Relaxed structures: I41/amd Mg2NF(001) on F-43m InAs(110)

3 cells of Mg2NF(001) on 2 of InAs(110), with [100] along [1-10]; the film is strained by +3.6% and −2.4% in the plane and −0.3% along its normal. The learned potential PET-MAD placed the film on the substrate, for up to three pairs of terminations. DFT then relaxed up to 6 Å on each side of the interface, with the rest of the substrate held and the rest of the film rigid, and the same atoms of each slab alone.

The interface (22 As, 24 F, 22 In, 48 Mg and 24 N atoms), relaxed in r2SCAN+rVV10:
140
Lattice="4.3047 0 0 0 12.1754 0 0 0 56" pbc="T T F"
As 2.158 1.722 6.937
As 2.158 7.81 6.937
In 0.003 0.433 7.67
In 0.003 6.521 7.67
In 2.162 3.034 9.249
In 2.162 9.122 9.249
As 0.009 4.554 9.371
As 0.009 10.642 9.371
In 0.003 0.021 11.523
As 2.156 1.553 11.464
In 0.003 6.109 11.523
As 2.156 7.641 11.464
In 2.152 3.044 13.64
As 0 4.566 13.64
In 2.152 9.132 13.64
As 0 10.653 13.64
In 0 0 15.793
As 2.152 1.522 15.793
In 0 6.088 15.793
As 2.152 7.61 15.793
In 2.152 3.044 17.945
As 0 4.566 17.945
In 2.152 9.132 17.945
As 0 10.653 17.945
In 0 0 20.097
As 2.152 1.522 20.097
In 0 6.088 20.097
As 2.152 7.61 20.097
In 2.152 3.044 22.25
As 0 4.566 22.25
In 2.152 9.132 22.25
As 0 10.653 22.25
In 4.296 0.111 24.304
As 2.143 7.486 24.327
As 2.144 1.632 24.461
In 4.295 5.978 24.495
As 4.288 10.534 26.251
In 2.137 9.056 26.394
In 2.138 3.033 26.746
As 4.29 4.604 26.833
In 4.28 0.102 28.105
As 2.127 1.409 28.845
In 4.279 6.48 28.798
As 2.128 8.04 28.754
Mg 4.166 8.511 30.942
Mg 4.236 4.214 30.957
F 2.088 4.344 31.05
N 4.244 6.315 31.14
Mg 4.228 0.334 31.259
N 4.236 10.474 31.418
N 4.239 2.331 31.544
Mg 2.083 6.333 31.608
F 2.085 0.278 31.735
Mg 2.084 2.327 31.738
Mg 2.074 10.433 31.746
F 2.136 8.369 31.763
Mg 4.239 6.315 33.477
Mg 4.237 2.339 33.598
Mg 4.234 10.405 33.555
N 2.086 6.303 33.746
F 4.239 8.324 33.847
F 4.236 0.271 33.921
N 2.085 2.326 33.878
N 2.083 10.406 33.867
F 4.237 4.366 34.056
Mg 2.086 8.368 34.118
Mg 2.083 0.274 34.173
Mg 2.085 4.316 34.251
Mg 2.084 2.29 35.964
Mg 2.084 6.348 35.964
Mg 2.084 10.407 35.964
F 4.237 2.29 36.251
F 4.237 6.349 36.251
F 4.237 10.407 36.251
N 2.085 0.261 36.356
N 2.085 4.319 36.356
N 2.085 8.378 36.356
Mg 4.237 0.261 36.692
Mg 4.237 4.319 36.692
Mg 4.237 8.378 36.692
Mg 2.085 0.261 38.465
Mg 2.085 4.319 38.465
Mg 2.085 8.378 38.465
N 4.237 0.261 38.801
N 4.237 4.319 38.801
N 4.237 8.378 38.801
F 2.085 2.29 38.905
F 2.085 6.349 38.905
F 2.085 10.407 38.905
Mg 4.237 2.29 39.193
Mg 4.237 6.349 39.193
Mg 4.237 10.407 39.193
Mg 4.237 0.261 40.942
Mg 4.237 4.319 40.942
Mg 4.237 8.378 40.942
F 2.085 0.261 41.23
F 2.085 4.319 41.23
F 2.085 8.378 41.23
N 4.237 2.29 41.334
N 4.237 6.349 41.334
N 4.237 10.407 41.334
Mg 2.085 2.29 41.67
Mg 2.085 6.349 41.67
Mg 2.085 10.407 41.67
Mg 4.237 2.29 43.443
Mg 4.237 6.348 43.443
Mg 4.237 10.407 43.443
N 2.085 2.29 43.779
N 2.085 6.349 43.779
N 2.085 10.407 43.779
F 4.237 0.261 43.883
F 4.237 4.319 43.883
F 4.237 8.378 43.883
Mg 2.084 0.261 44.171
Mg 2.084 4.319 44.171
Mg 2.084 8.378 44.171
Mg 2.083 2.289 45.9
Mg 2.083 6.348 45.9
Mg 2.083 10.406 45.9
F 4.235 2.289 46.094
F 4.235 6.348 46.094
F 4.235 10.406 46.094
N 2.083 0.26 46.316
N 2.083 4.319 46.316
N 2.083 8.377 46.316
Mg 4.235 0.26 46.639
Mg 4.235 4.319 46.639
Mg 4.235 8.377 46.639
Mg 2.082 0.259 48.48
Mg 2.082 4.318 48.48
Mg 2.082 8.376 48.48
N 4.233 0.261 48.728
N 4.233 4.319 48.728
N 4.233 8.378 48.728
F 2.084 2.289 49.09
Mg 4.231 2.29 49.121
F 2.084 6.348 49.09
Mg 4.231 6.348 49.121
F 2.084 10.406 49.09
Mg 4.231 10.407 49.121

The strained slab of I41/amd Mg2NF(001) alone (24 F, 48 Mg and 24 N atoms), relaxed in r2SCAN+rVV10:
96
Lattice="4.3047 0 0 0 12.1754 0 0 0 32" pbc="T T F"
Mg 4.231 0.249 6.946
Mg 4.231 4.307 6.946
Mg 4.231 8.366 6.946
F 2.08 0.249 6.986
F 2.08 4.307 6.986
F 2.08 8.366 6.986
N 4.232 2.278 7.327
N 4.232 6.336 7.327
N 4.232 10.395 7.327
Mg 2.079 2.278 7.592
Mg 2.079 6.337 7.592
Mg 2.079 10.395 7.592
Mg 4.232 2.278 9.429
Mg 4.232 6.337 9.429
Mg 4.232 10.395 9.429
N 2.08 2.278 9.738
N 2.08 6.337 9.738
N 2.08 10.395 9.738
F 4.232 0.249 9.939
F 4.232 4.307 9.939
F 4.232 8.366 9.939
Mg 2.08 0.249 10.16
Mg 2.08 4.307 10.16
Mg 2.08 8.366 10.16
Mg 2.081 2.278 11.896
Mg 2.081 6.337 11.896
Mg 2.081 10.395 11.896
F 4.233 2.278 12.184
F 4.233 6.337 12.184
F 4.233 10.395 12.184
N 2.081 0.249 12.289
N 2.081 4.307 12.289
N 2.081 8.366 12.289
Mg 4.233 0.249 12.625
Mg 4.233 4.308 12.625
Mg 4.233 8.366 12.625
Mg 2.081 0.249 14.397
Mg 2.081 4.307 14.397
Mg 2.081 8.366 14.397
N 4.234 0.249 14.733
N 4.234 4.307 14.733
N 4.234 8.366 14.733
F 2.081 2.278 14.838
F 2.081 6.337 14.838
F 2.081 10.395 14.838
Mg 4.233 2.278 15.126
Mg 4.233 6.337 15.126
Mg 4.233 10.395 15.126
Mg 4.233 0.249 16.874
Mg 4.233 4.307 16.874
Mg 4.233 8.366 16.874
F 2.081 0.249 17.162
F 2.081 4.308 17.162
F 2.081 8.366 17.162
N 4.233 2.278 17.267
N 4.233 6.337 17.267
N 4.233 10.395 17.267
Mg 2.081 2.278 17.603
Mg 2.081 6.337 17.603
Mg 2.081 10.395 17.603
Mg 4.233 2.278 19.375
Mg 4.233 6.337 19.375
Mg 4.233 10.395 19.375
N 2.081 2.278 19.711
N 2.081 6.337 19.711
N 2.081 10.395 19.711
F 4.233 0.249 19.816
F 4.233 4.308 19.816
F 4.233 8.366 19.816
Mg 2.081 0.249 20.104
Mg 2.081 4.307 20.104
Mg 2.081 8.366 20.104
Mg 2.08 2.278 21.832
Mg 2.08 6.336 21.832
Mg 2.08 10.394 21.832
F 4.232 2.277 22.026
F 4.232 6.336 22.026
F 4.232 10.394 22.026
N 2.079 0.248 22.248
N 2.079 4.307 22.248
N 2.079 8.365 22.248
Mg 4.232 0.248 22.572
Mg 4.232 4.307 22.572
Mg 4.232 8.365 22.572
Mg 2.078 0.248 24.412
Mg 2.078 4.306 24.412
Mg 2.078 8.364 24.412
N 4.229 0.249 24.661
N 4.229 4.307 24.661
N 4.229 8.366 24.661
F 2.08 2.278 25.023
F 2.08 6.336 25.023
F 2.08 10.395 25.023
Mg 4.227 2.278 25.053
Mg 4.227 6.337 25.053
Mg 4.227 10.395 25.053
